Relaxed surfaces of AgIrO2 (R-3m)

Miller indices refer to the conventional cell with roughly a = 3.1 Å, c = 18.4 Å. A slab's termination, or an adsorbate's site, needn't be the most stable one. Unless it was free, the lattice is the bulk crystal's, which may come from another functional.

A (0001) slab (3 Ag, 3 Ir and 6 O atoms), relaxed in r2SCAN with the first 4 atoms held:
12
Lattice="3.1635 0 0 -1.5817 2.7396 0 0 0 30.6987" pbc="T T F"
Ag 0 1.826 13.339
O 0 1.826 15.456
Ir 0 0 16.408
O 1.582 0.913 17.36
Ag 0 0 6.978
O 0 0 9.362
Ir 1.582 0.913 10.27
O 0 1.826 11.226
Ag 1.582 0.913 19.474
O 1.582 0.913 21.586
Ir 0 1.826 22.545
O 0 0 23.4

A (10-14) slab (7 Ag, 7 Ir and 14 O atoms), relaxed in r2SCAN:
28
Lattice="3.1635 0 0 0 7.1433 0 0 0 31.0692" pbc="T T F"
O 0 5.726 7.394
Ir 1.582 5.934 8.471
Ag 1.582 3.376 8.949
O 1.582 1.399 9.645
O 0 6.41 9.657
Ir 0 0.892 10.779
Ag 0 4.567 10.988
O 0 2.572 11.949
O 1.582 0.439 12.057
Ir 1.582 2.172 13.185
Ag 1.582 5.776 13.188
O 1.582 3.925 14.264
O 0 1.814 14.46
Ag 0 0 15.535
Ir 0 3.572 15.535
O 0 5.329 16.609
O 1.582 3.218 16.805
Ag 1.582 1.367 17.881
Ir 1.582 4.972 17.884
O 1.582 6.704 19.012
O 0 4.572 19.12
Ag 0 2.576 20.081
Ir 0 6.252 20.29
O 0 0.733 21.413
O 1.582 5.745 21.424
Ag 1.582 3.767 22.12
Ir 1.582 1.209 22.599
O 0 1.417 23.675

A (1 0 -1 10) slab (7 Ag, 7 Ir and 14 O atoms), relaxed in r2SCAN with the first 12 atoms held:
28
Lattice="3.1635 0 0 0 11.0036 0 0 0 26.3982" pbc="T T F"
O 1.582 0.816 11.328
Ir 1.582 2.863 11.556
Ag 0 8.365 11.556
O 1.582 4.91 11.785
O 0 3.09 12.856
Ir 0 5.137 13.085
Ag 1.582 10.639 13.085
O 0 7.184 13.314
O 1.582 5.364 14.384
Ag 0 1.909 14.613
Ir 1.582 7.411 14.613
O 1.582 9.458 14.842
O 0 8.118 7.953
O 1.582 0.601 8.833
Ir 1.582 8.705 8.862
O 0 9.665 9.764
Ir 0 0.649 9.977
Ag 1.582 6.421 10.217
O 0 2.595 10.333
O 0 7.623 15.844
Ag 1.582 3.94 16.032
Ir 0 9.544 16.262
O 0 0.469 16.619
Ir 1.582 1.521 17.236
O 1.582 9.264 17.431
Ag 1.582 6.804 17.805
O 0 2.362 18.079
Ag 0 4.617 18.302

A (10-17) slab (7 Ag, 7 Ir and 14 O atoms), relaxed in r2SCAN with the first 11 atoms held:
28
Lattice="3.1635 0 0 -1.5817 8.8627 0 0 0 28.4239" pbc="T T F"
O 0 4.401 11.736
Ir 0 6.378 12.314
O 0 8.355 12.893
Ag 0 2.935 13.263
O 1.582 6.377 13.634
Ir 1.582 8.354 14.212
O 0 1.468 14.79
Ag 1.582 4.911 15.161
O 0 8.353 15.531
Ir 1.582 1.467 16.11
O 1.582 3.444 16.688
O 1.582 1.495 7.701
Ag 0 6.59 8.135
Ir 0 1.842 8.726
O 0 4.649 9.151
Ag 1.582 8.25 9.722
O 1.582 2.554 9.841
Ir 1.582 4.48 10.38
O 1.582 6.407 11.005
Ag 1.582 1.094 11.461
Ag 0 6.808 16.894
O 0 1.443 17.455
Ir 0 3.467 18.018
O 0 5.415 18.431
Ag 1.582 8.371 18.716
O 1.582 3.661 19.236
Ir 1.582 5.785 19.7
O 0 6.04 20.756

A (0001) slab (12 Ag, 12 Ir and 24 O atoms), relaxed in r2SCAN with the first 16 atoms held:
48
Lattice="3.1635 0 0 0 10.9585 0 0 0 30.6987" pbc="T T F"
Ag 0 1.826 13.339
Ag 1.582 4.566 13.339
Ag 0 7.306 13.339
Ag 1.582 10.045 13.339
O 0 1.826 15.456
O 1.582 4.566 15.456
O 0 7.306 15.456
O 1.582 10.045 15.456
Ir 0 0 16.408
Ir 1.582 2.74 16.408
Ir 0 5.479 16.408
Ir 1.582 8.219 16.408
O 1.582 0.913 17.36
O 0 3.653 17.36
O 1.582 6.392 17.36
O 0 9.132 17.36
Ag 0 10.218 5.52
Ag 1.582 8.549 7.011
Ag 0 6.311 7.178
Ag 1.582 0.418 7.414
O 0 5.479 9.342
O 0 0.002 9.374
O 1.582 2.737 9.358
O 1.582 8.225 9.37
Ir 0 3.65 10.248
Ir 1.582 0.929 10.291
Ir 1.582 6.389 10.274
Ir 0 9.133 10.289
O 0 1.844 11.224
O 1.582 4.564 11.212
O 0 7.296 11.229
O 1.582 10.05 11.235
Ag 1.582 0.914 19.474
Ag 0 3.654 19.474
Ag 1.582 6.394 19.474
Ag 0 9.133 19.474
O 1.582 0.915 21.586
O 0 3.655 21.586
O 1.582 6.395 21.586
O 0 9.134 21.586
Ir 0 1.829 22.545
Ir 1.582 4.568 22.545
Ir 0 7.308 22.545
Ir 1.582 10.047 22.545
O 0 0.002 23.399
O 1.582 2.742 23.399
O 0 5.481 23.399
O 1.582 8.221 23.399

A (0001) slab (12 Ag, 12 Ir and 24 O atoms), relaxed in r2SCAN:
48
Lattice="3.1635 0 0 0 10.9585 0 0 0 32.8159" pbc="T T F"
Ag 1.582 8.468 7.033
Ag 0 10.656 7.047
O 0 0.012 9.359
O 1.582 2.733 9.41
O 0 5.453 9.404
O 1.582 8.184 9.353
Ir 1.582 0.915 10.28
Ir 0 3.64 10.282
Ir 1.582 6.365 10.272
Ir 0 9.119 10.261
O 0 1.811 11.24
O 1.582 4.553 11.241
O 0 7.301 11.213
O 1.582 10.025 11.213
Ag 1.582 4.561 13.35
Ag 0 7.303 13.329
Ag 1.582 10.034 13.329
Ag 0 1.817 13.351
O 0 7.303 15.447
O 1.582 10.048 15.449
O 0 1.829 15.464
O 1.582 4.562 15.461
Ir 0 0 16.408
Ir 1.582 2.74 16.418
Ir 0 5.479 16.408
Ir 1.582 8.219 16.398
O 1.582 0.91 17.367
O 0 3.656 17.369
O 1.582 6.396 17.355
O 0 9.13 17.352
Ag 1.582 0.925 19.487
Ag 0 3.656 19.487
Ag 1.582 6.398 19.466
Ag 0 9.142 19.465
O 1.582 0.933 21.603
O 0 3.657 21.603
O 1.582 6.405 21.575
O 0 9.148 21.576
Ir 1.582 4.593 22.544
Ir 0 7.318 22.534
Ir 1.582 10.044 22.535
Ir 0 1.84 22.555
O 0 5.505 23.411
O 1.582 8.226 23.406
O 1.582 2.774 23.463
O 0 10.947 23.457
Ag 0 0.303 25.769
Ag 1.582 2.491 25.783
